Relaxed structures: BaSr2AlO4F

In BaSr2AlO4F, one Sr atom in 8 was replaced by Ca or In. All runs used one cell of 36 atoms, in which the atoms and the lattice relaxed.

BaSr2AlO4F (I4/mcm), relaxed in HSEsol:
{"group": "I4/mcm", "cell": {"a": 6.818, "c": 11.107}, "sites": [["Al", "4b", 0, 0.5, 0.25], ["Ba", "4a", 0, 0, 0.25], ["F", "4c", 0, 0, 0], ["O", "16l", 0.1392, 0.3608, 0.1462], ["Sr", "8h", 0.1684, 0.3316, 0.5]]}

Ca substituting for Sr in BaSr2AlO4F (I4/mcm), 1 in 8, relaxed in HSE06:
{"group": "Amm2", "cell": {"a": 11.161, "b": 9.754, "c": 9.686}, "sites": [["Al", "4c", 0.2483, 0, 0.0033], ["Al", "4c", 0.2486, 0, 0.4974], ["Ba", "8f", 0.2487, 0.2499, 0.2513], ["Ca", "2a", 0, 0, 0.3256], ["F", "4d", 0, 0.2457, 0.2495], ["F", "4e", 0.5, 0.2487, 0.7514], ["O", "4c", 0.1438, 0, 0.1433], ["O", "4c", 0.1454, 0, 0.8632], ["O", "4c", 0.3517, 0, 0.638], ["O", "4c", 0.3543, 0, 0.3606], ["O", "8f", 0.144, 0.1371, 0.4951], ["O", "8f", 0.352, 0.1385, 0.0024], ["Sr", "2a", 0, 0, 0.6649], ["Sr", "2b", 0.5, 0, 0.1694], ["Sr", "2b", 0.5, 0, 0.8315], ["Sr", "4d", 0, 0.1694, 0.9991], ["Sr", "4e", 0.5, 0.1687, 0.5009]]}

Ca substituting for Sr in BaSr2AlO4F (I4/mcm), 1 in 8, relaxed in PBEsol:
{"group": "Amm2", "cell": {"a": 11.135, "b": 9.671, "c": 9.601}, "sites": [["Al", "4c", 0.2483, 0, 0.0034], ["Al", "4c", 0.2486, 0, 0.4974], ["Ba", "8f", 0.2486, 0.2499, 0.7513], ["Ca", "2a", 0, 0, 0.3259], ["F", "4d", 0, 0.2457, 0.2497], ["F", "4e", 0.5, 0.2488, 0.7513], ["O", "4c", 0.143, 0, 0.145], ["O", "4c", 0.1447, 0, 0.8616], ["O", "4c", 0.3526, 0, 0.6396], ["O", "4c", 0.3549, 0, 0.3589], ["O", "8f", 0.1433, 0.1386, 0.4953], ["O", "8f", 0.3528, 0.1401, 0.0023], ["Sr", "2a", 0, 0, 0.6646], ["Sr", "2b", 0.5, 0, 0.1688], ["Sr", "2b", 0.5, 0, 0.8318], ["Sr", "4d", 0, 0.1689, 0.9992], ["Sr", "4e", 0.5, 0.1683, 0.5007]]}

Ca substituting for Sr in BaSr2AlO4F (I4/mcm), 1 in 8, relaxed in r2SCAN:
{"group": "Amm2", "cell": {"a": 11.168, "b": 9.754, "c": 9.683}, "sites": [["Al", "4c", 0.2483, 0, 0.0034], ["Al", "4c", 0.2485, 0, 0.4973], ["Ba", "8f", 0.2486, 0.2499, 0.7512], ["Ca", "2a", 0, 0, 0.3259], ["F", "4d", 0, 0.2455, 0.2497], ["F", "4e", 0.5, 0.2488, 0.7513], ["O", "4c", 0.1437, 0, 0.1436], ["O", "4c", 0.1454, 0, 0.8631], ["O", "4c", 0.3517, 0, 0.6381], ["O", "4c", 0.3543, 0, 0.3604], ["O", "8f", 0.1439, 0.1372, 0.4951], ["O", "8f", 0.352, 0.1386, 0.0023], ["Sr", "2a", 0, 0, 0.665], ["Sr", "2b", 0.5, 0, 0.1691], ["Sr", "2b", 0.5, 0, 0.8316], ["Sr", "4d", 0, 0.1692, 0.9992], ["Sr", "4e", 0.5, 0.1686, 0.5007]]}

Ca substituting for Sr in BaSr2AlO4F (I4/mcm), 1 in 8, relaxed in r2SCAN+D3(BJ)-ATM:
{"group": "Amm2", "cell": {"a": 11.141, "b": 9.721, "c": 9.65}, "sites": [["Al", "4c", 0.2483, 0, 0.0034], ["Al", "4c", 0.2485, 0, 0.4972], ["Ba", "8f", 0.2486, 0.2498, 0.7511], ["Ca", "2a", 0, 0, 0.3263], ["F", "4d", 0, 0.2455, 0.2498], ["F", "4e", 0.5, 0.2488, 0.7512], ["O", "4c", 0.1437, 0, 0.144], ["O", "4c", 0.1453, 0, 0.8628], ["O", "4c", 0.3517, 0, 0.6384], ["O", "4c", 0.3543, 0, 0.36], ["O", "8f", 0.1438, 0.1375, 0.4951], ["O", "8f", 0.3521, 0.139, 0.0023], ["Sr", "2a", 0, 0, 0.6649], ["Sr", "2b", 0.5, 0, 0.1689], ["Sr", "2b", 0.5, 0, 0.8318], ["Sr", "4d", 0, 0.169, 0.9993], ["Sr", "4e", 0.5, 0.1684, 0.5007]]}

Ca substituting for Sr in BaSr2AlO4F (I4/mcm), 1 in 8, relaxed in HSEsol:
{"group": "Amm2", "cell": {"a": 11.07, "b": 9.637, "c": 9.569}, "sites": [["Al", "4c", 0.2483, 0, 0.0033], ["Al", "4c", 0.2486, 0, 0.4974], ["Ba", "8f", 0.2487, 0.2498, 0.7512], ["Ca", "2a", 0, 0, 0.3262], ["F", "4d", 0, 0.2457, 0.2497], ["F", "4e", 0.5, 0.2488, 0.7513], ["O", "4c", 0.1434, 0, 0.1442], ["O", "4c", 0.1451, 0, 0.8623], ["O", "4c", 0.3521, 0, 0.6389], ["O", "4c", 0.3546, 0, 0.3596], ["O", "8f", 0.1436, 0.138, 0.4953], ["O", "8f", 0.3524, 0.1394, 0.0023], ["Sr", "2a", 0, 0, 0.6647], ["Sr", "2b", 0.5, 0, 0.1687], ["Sr", "2b", 0.5, 0, 0.832], ["Sr", "4d", 0, 0.1688, 0.9992], ["Sr", "4e", 0.5, 0.1682, 0.5007]]}

In substituting for Sr in BaSr2AlO4F (I4/mcm), 1 in 8, spin-polarized, relaxed in HSE06:
{"group": "Amm2", "cell": {"a": 11.19, "b": 9.805, "c": 9.7}, "sites": [["Al", "4c", 0.2487, 0, 0.0025], ["Al", "4c", 0.2507, 0, 0.4998], ["Ba", "8f", 0.2499, 0.2477, 0.7518], ["F", "4d", 0, 0.2489, 0.7436], ["F", "4e", 0.5, 0.2486, 0.7534], ["In", "2a", 0, 0, 0.3009], ["O", "4c", 0.139, 0, 0.1404], ["O", "4c", 0.1465, 0, 0.863], ["O", "4c", 0.3535, 0, 0.3605], ["O", "4c", 0.3557, 0, 0.6389], ["O", "8f", 0.1522, 0.1416, 0.5056], ["O", "8f", 0.3519, 0.1372, 0.0051], ["Sr", "2a", 0, 0, 0.6532], ["Sr", "2b", 0.5, 0, 0.171], ["Sr", "2b", 0.5, 0, 0.833], ["Sr", "4d", 0, 0.1744, 0.9914], ["Sr", "4e", 0.5, 0.1688, 0.5022]]}

In substituting for Sr in BaSr2AlO4F (I4/mcm), 1 in 8, spin-polarized, relaxed in PBEsol:
{"group": "Amm2", "cell": {"a": 11.158, "b": 9.721, "c": 9.614}, "sites": [["Al", "4c", 0.2489, 0, 0.0021], ["Al", "4c", 0.2504, 0, 0.499], ["Ba", "8f", 0.2493, 0.2486, 0.7517], ["F", "4d", 0, 0.2461, 0.7446], ["F", "4e", 0.5, 0.2489, 0.7525], ["In", "2a", 0, 0, 0.3122], ["O", "4c", 0.1394, 0, 0.1417], ["O", "4c", 0.1457, 0, 0.8611], ["O", "4c", 0.3542, 0, 0.3585], ["O", "4c", 0.3556, 0, 0.64], ["O", "8f", 0.1505, 0.1429, 0.5038], ["O", "8f", 0.3529, 0.1391, 0.0039], ["Sr", "2a", 0, 0, 0.6568], ["Sr", "2b", 0.5, 0, 0.1697], ["Sr", "2b", 0.5, 0, 0.8326], ["Sr", "4d", 0, 0.172, 0.9943], ["Sr", "4e", 0.5, 0.1687, 0.5016]]}

In substituting for Sr in BaSr2AlO4F (I4/mcm), 1 in 8, spin-polarized, relaxed in r2SCAN:
{"group": "Amm2", "cell": {"a": 11.197, "b": 9.799, "c": 9.699}, "sites": [["Al", "4c", 0.2486, 0, 0.0023], ["Al", "4c", 0.2507, 0, 0.4999], ["Ba", "8f", 0.2499, 0.2482, 0.752], ["F", "4d", 0, 0.2489, 0.7436], ["F", "4e", 0.5, 0.2489, 0.7532], ["In", "2a", 0, 0, 0.3025], ["O", "4c", 0.139, 0, 0.1401], ["O", "4c", 0.1464, 0, 0.8625], ["O", "4c", 0.3534, 0, 0.3603], ["O", "4c", 0.3557, 0, 0.6392], ["O", "8f", 0.1523, 0.1419, 0.5057], ["O", "8f", 0.352, 0.1374, 0.0048], ["Sr", "2a", 0, 0, 0.654], ["Sr", "2b", 0.5, 0, 0.1706], ["Sr", "2b", 0.5, 0, 0.8331], ["Sr", "4d", 0, 0.174, 0.9918], ["Sr", "4e", 0.5, 0.1688, 0.5022]]}

In substituting for Sr in BaSr2AlO4F (I4/mcm), 1 in 8, spin-polarized, relaxed in r2SCAN+D3(BJ)-ATM:
{"group": "Amm2", "cell": {"a": 11.171, "b": 9.767, "c": 9.666}, "sites": [["Al", "4c", 0.2486, 0, 0.0023], ["Al", "4c", 0.2506, 0, 0.4998], ["Ba", "8f", 0.2498, 0.2483, 0.752], ["F", "4d", 0, 0.2489, 0.7437], ["F", "4e", 0.5, 0.2489, 0.753], ["In", "2a", 0, 0, 0.3044], ["O", "4c", 0.1392, 0, 0.1406], ["O", "4c", 0.1463, 0, 0.8622], ["O", "4c", 0.3534, 0, 0.36], ["O", "4c", 0.3555, 0, 0.6394], ["O", "8f", 0.152, 0.1421, 0.5052], ["O", "8f", 0.352, 0.1377, 0.0046], ["Sr", "2a", 0, 0, 0.6545], ["Sr", "2b", 0.5, 0, 0.1702], ["Sr", "2b", 0.5, 0, 0.8333], ["Sr", "4d", 0, 0.1735, 0.9922], ["Sr", "4e", 0.5, 0.1686, 0.5021]]}

In substituting for Sr in BaSr2AlO4F (I4/mcm), 1 in 8, spin-polarized, relaxed in HSEsol:
{"group": "Amm2", "cell": {"a": 11.096, "b": 9.687, "c": 9.58}, "sites": [["Al", "4c", 0.2485, 0, 0.0026], ["Al", "4c", 0.2505, 0, 0.4996], ["Ba", "8f", 0.2499, 0.248, 0.7519], ["F", "4d", 0, 0.2491, 0.7438], ["F", "4e", 0.5, 0.2488, 0.7531], ["In", "2a", 0, 0, 0.3041], ["O", "4c", 0.1387, 0, 0.1414], ["O", "4c", 0.1459, 0, 0.8619], ["O", "4c", 0.3538, 0, 0.3595], ["O", "4c", 0.3558, 0, 0.6398], ["O", "8f", 0.1516, 0.1425, 0.505], ["O", "8f", 0.3523, 0.1381, 0.0047], ["Sr", "2a", 0, 0, 0.6542], ["Sr", "2b", 0.5, 0, 0.17], ["Sr", "2b", 0.5, 0, 0.8335], ["Sr", "4d", 0, 0.1734, 0.9921], ["Sr", "4e", 0.5, 0.1684, 0.502]]}
